Relaxed structures: CuGa2AsTe2

In CuGa2AsTe2, a fraction x of the Cu atoms was replaced by Ag. Every composition used one cell of 12 atoms with 2 of these sites, and the atoms and the lattice relaxed.

CuGa2AsTe2 (I-4m2), relaxed in HSE06 (our DFT code):
{"group": "I-4m2", "cell": {"a": 4.165, "c": 17.967}, "sites": [["As", "2d", 0, 0.5, 0.75], ["Cu", "2a", 0, 0, 0], ["Ga", "4e", 0, 0, 0.3264], ["Te", "4f", 0, 0.5, 0.0836]]}

CuGa2AsTe2 (started in I-4m2), relaxed in vdW-DF2 (VASP):
{"group": "F222", "cell": {"a": 6.162, "b": 6.163, "c": 18.64}, "sites": [["As", "4c", 0.25, 0.25, 0.25], ["Cu", "4a", 0, 0, 0], ["Ga", "8g", 0, 0, 0.3269], ["Te", "8h", 0.25, 0.25, 0.5818]]}

CuGa2AsTe2 (I-4m2), relaxed in HISS (our DFT code):
{"group": "I-4m2", "cell": {"a": 4.136, "c": 17.905}, "sites": [["As", "2d", 0, 0.5, 0.75], ["Cu", "2a", 0, 0, 0], ["Ga", "4e", 0, 0, 0.3261], ["Te", "4f", 0, 0.5, 0.0844]]}

CuGa2AsTe2 (I-4m2), relaxed in WC (SIESTA):
{"group": "I-4m2", "cell": {"a": 4.175, "c": 17.822}, "sites": [["As", "2d", 0, 0.5, 0.75], ["Cu", "2a", 0, 0, 0], ["Ga", "4e", 0, 0, 0.3269], ["Te", "4f", 0, 0.5, 0.0809]]}

CuAgGa4As2Te4 (C222), relaxed in vdW-DF2 (VASP):
{"group": "C222", "cell": {"a": 6.212, "b": 19.091, "c": 6.211}, "sites": [["Ag", "2a", 0, 0, 0], ["As", "4k", 0.25, 0.25, 0.2457], ["Cu", "2c", 0, 0.5, 0.5], ["Ga", "4g", 0, 0.3254, 0], ["Ga", "4h", 0, 0.1761, 0.5], ["Te", "8l", 0.2395, 0.4125, 0.7381]]}

CuAgGa4As2Te4 (C222), relaxed in HISS (our DFT code):
{"group": "C222", "cell": {"a": 5.885, "b": 18.386, "c": 5.886}, "sites": [["Ag", "2a", 0, 0, 0], ["As", "4k", 0.25, 0.25, 0.2464], ["Cu", "2c", 0, 0.5, 0.5], ["Ga", "4g", 0, 0.3245, 0], ["Ga", "4h", 0, 0.177, 0.5], ["Te", "8l", 0.2405, 0.41, 0.7389]]}

CuAgGa4As2Te4 (C222), relaxed in WC (SIESTA):
{"group": "C222", "cell": {"a": 5.947, "b": 18.2, "c": 5.948}, "sites": [["Ag", "2a", 0, 0, 0], ["As", "4k", 0.25, 0.25, 0.2457], ["Cu", "2c", 0, 0.5, 0.5], ["Ga", "4g", 0, 0.3258, 0], ["Ga", "4h", 0, 0.176, 0.5], ["Te", "8l", 0.24, 0.4139, 0.7381]]}

AgGa2AsTe2 (I-4m2), relaxed in HSE06 (our DFT code):
{"group": "I-4m2", "cell": {"a": 4.197, "c": 19.109}, "sites": [["Ag", "2a", 0, 0, 0], ["As", "2d", 0, 0.5, 0.75], ["Ga", "4e", 0, 0, 0.3214], ["Te", "4f", 0, 0.5, 0.0952]]}

AgGa2AsTe2 (I-4m2), relaxed in PBEsol (our DFT code):
{"group": "I-4m2", "cell": {"a": 4.186, "c": 18.742}, "sites": [["Ag", "2a", 0, 0, 0], ["As", "2d", 0, 0.5, 0.75], ["Ga", "4e", 0, 0, 0.3223], ["Te", "4f", 0, 0.5, 0.0924]]}

AgGa2AsTe2 (started in I-4m2), relaxed in vdW-DF2 (VASP):
{"group": "F222", "cell": {"a": 6.208, "b": 6.211, "c": 19.827}, "sites": [["Ag", "4a", 0, 0, 0], ["As", "4c", 0.25, 0.25, 0.25], ["Ga", "8g", 0, 0, 0.3219], ["Te", "8h", 0.25, 0.25, 0.594]]}

AgGa2AsTe2 (I-4m2), relaxed in WC (SIESTA):
{"group": "I-4m2", "cell": {"a": 4.205, "c": 18.851}, "sites": [["Ag", "2a", 0, 0, 0], ["As", "2d", 0, 0.5, 0.75], ["Ga", "4e", 0, 0, 0.3223], ["Te", "4f", 0, 0.5, 0.0923]]}
